Relaxed structures from a DFT study of these cases:
- a 2-atom In cluster on Co(0001)
- a single In adatom on Co(0001)
- a 3-atom In cluster on Co(0001)
- a 4-atom In cluster on Co(0001)

They can include metastable forms and reference structures, such as a clean host or a free molecule. Learned potentials proposed many of the starting structures, and made any amorphous part.

A slab (Co64In4, net moment 114.6 μB), relaxed in r2SCAN+rVV10 with the first 32 atoms held:
68
Lattice="9.8556 0 0 4.9278 8.5352 0 0 0 24.5" pbc="T T F"
Co 0 0 2
Co 2.464 0 2
Co 4.928 0 2
Co 7.392 0 2
Co 1.232 2.134 2
Co 3.695 2.134 2
Co 6.16 2.134 2
Co 8.623 2.134 2
Co 2.464 4.268 2
Co 4.928 4.268 2
Co 7.392 4.268 2
Co 9.855 4.268 2
Co 3.695 6.402 2
Co 6.16 6.402 2
Co 8.623 6.402 2
Co 11.087 6.402 2
Co 2.464 1.422 4.003
Co 4.928 1.422 4.003
Co 7.392 1.422 4.003
Co 9.855 1.422 4.003
Co 3.695 3.556 4.003
Co 6.16 3.556 4.003
Co 8.623 3.556 4.003
Co 11.087 3.556 4.003
Co 4.928 5.691 4.003
Co 7.392 5.691 4.003
Co 9.855 5.691 4.003
Co 12.32 5.691 4.003
Co 6.16 7.824 4.003
Co 8.623 7.824 4.003
Co 11.087 7.824 4.003
Co 13.552 7.824 4.003
Co 9.856 0.005 6.084
Co 3.696 2.129 6.057
Co 6.161 2.128 6.057
Co 8.63 2.141 6.07
Co 11.082 2.141 6.07
Co 4.929 4.28 6.069
Co 7.397 4.266 6.064
Co 9.856 4.264 6.099
Co 12.315 4.266 6.064
Co 3.702 6.401 6.072
Co 6.155 6.401 6.072
Co 8.633 6.409 6.069
Co 11.079 6.41 6.07
Co 7.389 8.526 6.066
Co 9.857 8.532 6.078
Co 12.324 8.526 6.067
Co 2.439 1.403 7.977
Co 4.926 1.423 8.01
Co 7.418 1.404 7.978
Co 9.856 1.421 8.003
Co 6.152 3.548 7.989
Co 3.705 3.551 7.989
Co 8.606 3.557 8.031
Co 11.106 3.557 8.032
Co 4.929 5.694 8.047
Co 7.419 5.709 7.985
Co 9.856 5.696 8.012
Co 12.293 5.71 7.984
Co 6.162 7.808 8.016
Co 8.623 7.836 8.019
Co 11.089 7.837 8.022
Co 13.55 7.808 8.018
In 6.445 1.937 10.315
In 3.389 1.966 10.315
In 6.458 5.043 10.309
In 3.403 5.064 10.309

A slab (Co64In4, net moment 115 μB), relaxed in r2SCAN+rVV10 with the first 32 atoms held:
68
Lattice="9.8556 0 0 4.9278 8.5352 0 0 0 24.5" pbc="T T F"
Co 0 0 2
Co 2.464 0 2
Co 4.928 0 2
Co 7.392 0 2
Co 1.232 2.134 2
Co 3.695 2.134 2
Co 6.16 2.134 2
Co 8.623 2.134 2
Co 2.464 4.268 2
Co 4.928 4.268 2
Co 7.392 4.268 2
Co 9.855 4.268 2
Co 3.695 6.402 2
Co 6.16 6.402 2
Co 8.623 6.402 2
Co 11.087 6.402 2
Co 2.464 1.422 4.003
Co 4.928 1.422 4.003
Co 7.392 1.422 4.003
Co 9.855 1.422 4.003
Co 3.695 3.556 4.003
Co 6.16 3.556 4.003
Co 8.623 3.556 4.003
Co 11.087 3.556 4.003
Co 4.928 5.691 4.003
Co 7.392 5.691 4.003
Co 9.855 5.691 4.003
Co 12.32 5.691 4.003
Co 6.16 7.824 4.003
Co 8.623 7.824 4.003
Co 11.087 7.824 4.003
Co 13.552 7.824 4.003
Co 0.005 0.009 6.059
Co 2.461 0.009 6.06
Co 4.928 0.001 6.072
Co 7.392 0 6.072
Co 1.233 2.135 6.085
Co 3.696 2.134 6.087
Co 6.161 2.134 6.072
Co 8.624 2.134 6.087
Co 2.464 4.269 6.086
Co 4.919 4.267 6.059
Co 7.401 4.267 6.06
Co 9.856 4.267 6.086
Co 3.691 6.394 6.06
Co 6.16 6.402 6.082
Co 8.63 6.394 6.06
Co 11.088 6.402 6.087
Co 2.479 1.415 8.022
Co 4.936 1.423 8.041
Co 7.389 1.416 8.041
Co 9.845 1.416 8.019
Co 8.611 3.548 8.022
Co 3.708 3.55 8.019
Co 6.159 3.594 7.966
Co 11.088 3.557 8.002
Co 4.925 5.689 8.007
Co 7.396 5.688 8.007
Co 9.856 5.704 8.019
Co 12.319 5.707 8.022
Co 6.16 7.829 8.006
Co 8.592 7.805 7.966
Co 11.084 7.83 8.041
Co 13.585 7.807 7.966
In 6.2 2.652 10.29
In 12.746 8.236 10.29
In 9.385 8.311 10.291
In 6.16 0.711 12.631
